Relaxed structures: Sr2AsH

Biaxial strain was applied to Sr2AsH in the (001) plane. Positive strain is tensile. Indices refer to the conventional cell of the ordered crystal (P4/mmm). The atoms and the rest of the lattice relaxed, so that the only stress is the imposed one.

Sr2AsH (P4/mmm), relaxed in LDA (SIESTA):
{"group": "P4/mmm", "cell": {"a": 4.978, "c": 4.012}, "sites": [["As", "1d", 0.5, 0.5, 0.5], ["H", "1a", 0, 0, 0], ["Sr", "2f", 0, 0.5, 0]]}

Sr2AsH (P4/mmm), -1% biaxial strain in the (001) plane, relaxed in PBE (VASP):
{"group": "P4/mmm", "cell": {"a": 5.045, "c": 4.124}, "sites": [["As", "1d", 0.5, 0.5, 0.5], ["H", "1a", 0, 0, 0], ["Sr", "2f", 0, 0.5, 0]]}

Sr2AsH (P4/mmm), -1% biaxial strain in the (001) plane, relaxed in LDA (SIESTA):
{"group": "P4/mmm", "cell": {"a": 4.928, "c": 4.023}, "sites": [["As", "1d", 0.5, 0.5, 0.5], ["H", "1a", 0, 0, 0], ["Sr", "2f", 0, 0.5, 0]]}

Sr2AsH (P4/mmm), -2% biaxial strain in the (001) plane, relaxed in PBE (VASP):
{"group": "P4/mmm", "cell": {"a": 4.994, "c": 4.133}, "sites": [["As", "1d", 0.5, 0.5, 0.5], ["H", "1a", 0, 0, 0], ["Sr", "2f", 0, 0.5, 0]]}

Sr2AsH (P4/mmm), -2% biaxial strain in the (001) plane, relaxed in LDA (SIESTA):
{"group": "P4/mmm", "cell": {"a": 4.878, "c": 4.034}, "sites": [["As", "1d", 0.5, 0.5, 0.5], ["H", "1a", 0, 0, 0], ["Sr", "2f", 0, 0.5, 0]]}

Sr2AsH (P4/mmm), -3% biaxial strain in the (001) plane, relaxed in PBE (VASP):
{"group": "P4/mmm", "cell": {"a": 4.943, "c": 4.143}, "sites": [["As", "1d", 0.5, 0.5, 0.5], ["H", "1a", 0, 0, 0], ["Sr", "2f", 0, 0.5, 0]]}

Sr2AsH (P4/mmm), -3% biaxial strain in the (001) plane, relaxed in LDA (SIESTA):
{"group": "P4/mmm", "cell": {"a": 4.828, "c": 4.046}, "sites": [["As", "1d", 0.5, 0.5, 0.5], ["H", "1a", 0, 0, 0], ["Sr", "2f", 0, 0.5, 0]]}

Sr2AsH (P4/mmm), -3% biaxial strain in the (001) plane, other dimensions held, relaxed in PBE (VASP):
{"group": "P4/mmm", "cell": {"a": 4.943, "c": 4.116}, "sites": [["As", "1d", 0.5, 0.5, 0.5], ["H", "1a", 0, 0, 0], ["Sr", "2f", 0, 0.5, 0]]}

Sr2AsH (P4/mmm), -3% biaxial strain in the (001) plane, other dimensions held, relaxed in LDA (SIESTA):
{"group": "P4/mmm", "cell": {"a": 4.828, "c": 4.012}, "sites": [["As", "1d", 0.5, 0.5, 0.5], ["H", "1a", 0, 0, 0], ["Sr", "2f", 0, 0.5, 0]]}
